Relaxed structures from a DFT study of N on O's site in amorphous In-Ga oxide (In:Ga = 3:1)

They can include metastable forms and reference structures, such as a clean host or a free molecule. Learned potentials proposed many of the starting structures, and made any amorphous part.

A periodic cell (Ga18In54NO107, charge -1), relaxed in HSE06:
180
Lattice="13.3577 0 0 0 13.3577 0 0 0 13.3577" pbc="T T T"
Ga 11.65 10.347 0.028
O 2.191 13.323 0.034
O 8.734 2.219 0.088
In 8.279 6.742 0.088
In 0.967 8.701 0.102
In 13.246 4.64 0.246
O 0.121 10.566 0.211
O 11.705 8.541 0.442
O 11.592 5.926 0.546
O 8.322 8.754 0.476
O 6.362 6.114 0.71
O 2.752 10.164 0.67
O 11.714 3.123 0.902
Ga 11.517 13.196 0.888
O 10.669 11.54 0.974
O 3.57 2.496 1.053
In 10.087 4.446 1.072
Ga 4.313 9.292 1.232
In 1.318 1.605 1.388
In 1.385 11.811 1.356
O 13.243 13.339 1.407
O 6.535 3.065 1.553
In 6.511 11.923 1.616
O 1.319 4.532 1.698
O 4.911 13.199 1.723
In 2.642 6.126 1.848
O 1.123 7.654 1.81
O 9.368 6.259 1.987
In 8.201 1.917 2.06
O 4.032 7.709 2.107
O 10.459 0.564 2.237
In 11.407 7.191 2.242
O 5.393 10.314 2.238
Ga 4.863 3.129 2.273
Ga 8.35 9.007 2.254
O 7.774 0.003 2.525
O 4.403 4.878 2.742
In 5.733 6.625 2.723
O 8.032 10.759 2.725
O 9.499 3.345 2.792
O 2.25 0.333 2.883
In 11.426 2.299 2.884
In 9.675 12.057 2.93
O 0.14 2.321 3.144
O 9.929 8.532 3.165
O 0.876 10.761 3.188
O 12.08 5.393 3.412
N 7.117 8.068 3.388
In 1.081 8.682 3.526
In 4.216 0.255 3.638
In 0.575 4.346 3.674
O 11.189 10.994 3.808
O 4.933 2.199 3.895
O 1.954 5.956 3.962
O 12.49 8.056 3.98
In 8.741 6.878 4.118
In 6.31 9.998 4.115
Ga 12.902 11.402 4.3
Ga 7.314 0.079 4.376
O 5.796 12.42 4.414
O 7.709 5.147 4.47
In 1.283 1.032 4.609
O 7.558 1.916 4.572
O 12.92 13.174 4.557
In 3.498 4.826 4.733
O 2.098 3.166 4.797
O 10.772 2.292 4.865
O 4.869 6.556 4.909
O 4.379 9.923 4.89
O 8.805 12.547 4.875
In 9.019 3.527 5.041
In 10.929 9.257 4.951
In 12.24 6.318 5.306
O 1.973 8.612 5.286
Ga 6.101 2.601 5.593
O 10.371 7.237 5.567
O 3.118 13.318 5.559
O 7.492 10.154 5.837
In 11.709 0.815 5.923
In 3.906 8.116 5.852
O 12.771 10.326 5.871
O 4.921 3.998 5.987
O 13.103 4.537 5.985
In 3.897 11.389 6.147
In 6.39 5.632 6.175
O 10.183 4.706 6.41
Ga 8.828 11.455 6.351
O 0.398 1.462 6.481
O 7.779 7.162 6.556
O 10.065 10.104 6.65
O 5.741 1.208 6.741
O 7.427 3.72 6.659
In 1.382 3.302 6.798
In 0.915 9.296 6.929
O 10.577 12.71 6.854
O 2.451 5.139 7.077
O 13.287 7.298 7.068
Ga 7.174 8.854 7.094
O 5.343 8.826 7.259
O 2.243 10.839 7.349
In 9.483 6.347 7.449
In 3.769 0.77 7.469
In 11.713 3.851 7.478
O 4.97 12.29 7.638
O 11.228 1.87 7.721
Ga 1.544 6.55 7.731
O 2.716 7.953 7.722
In 11.592 11.081 7.748
O 3.037 2.592 7.885
O 5.218 6.112 7.927
O 7.959 12.184 7.863
Ga 6.738 0.255 8.018
In 4.211 4.321 8.065
O 13.232 12.454 8.109
O 8.151 1.476 8.332
O 0.148 3.183 8.538
In 9.795 0.323 8.551
O 10.303 7.695 8.742
O 12.901 9.657 8.715
Ga 1.478 11.804 8.708
In 13.019 1.08 8.776
In 7.685 3.453 8.802
O 7.869 9.077 8.751
In 4.526 7.942 8.958
O 5.639 3.328 9.102
O 11.771 5.261 9.116
In 12.308 7.467 9.124
O 2.726 13.125 9.097
O 8.849 5.143 9.2
O 10.059 11.53 9.386
O 0.907 6.492 9.48
Ga 8.384 10.689 9.544
In 4.789 11.744 9.625
O 5.872 0.342 9.709
O 11.372 0.366 9.869
O 4.183 9.796 9.895
In 0.331 4.499 10.07
In 8.905 7.83 10.304
O 6.751 11.179 10.361
O 1.165 11.268 10.477
Ga 13.059 10.14 10.606
O 0.483 1.231 10.692
In 10.339 4.782 10.749
O 4.161 6.851 10.654
In 5.421 2.212 10.78
O 7.632 2.761 10.945
O 2.197 4.545 10.908
O 10.487 2.74 10.991
O 12.495 8.418 11.021
O 8.835 9.716 11.137
Ga 10.749 12.525 11.084
O 8.981 0.024 11.184
In 2.137 0.1 11.202
In 2.182 6.62 11.365
O 10.329 6.733 11.529
In 6.995 12.871 11.548
O 3.511 1.762 11.591
O 7.231 7.361 11.605
O 11.675 10.995 11.604
O 3.909 12.145 11.559
Ga 9.103 1.813 11.69
O 12.425 4.249 11.66
O 1.981 8.676 11.698
In 3.454 10.092 11.831
In 12.386 2.099 11.979
O 5.246 4.082 12.099
In 5.248 6.318 12.313
In 7.081 9.569 12.277
Ga 11.9 7.227 12.439
O 11.307 0.405 12.539
O 6.065 1.081 12.506
In 3.027 3.633 12.596
O 0.376 6.606 12.607
O 8.804 4.835 12.804
O 5.063 9.051 12.866
In 7.084 3.567 12.95
O 0.924 2.749 13.064
O 7.027 11.505 13.083
O 3.257 5.799 13.167
In 4.206 0.624 13.348
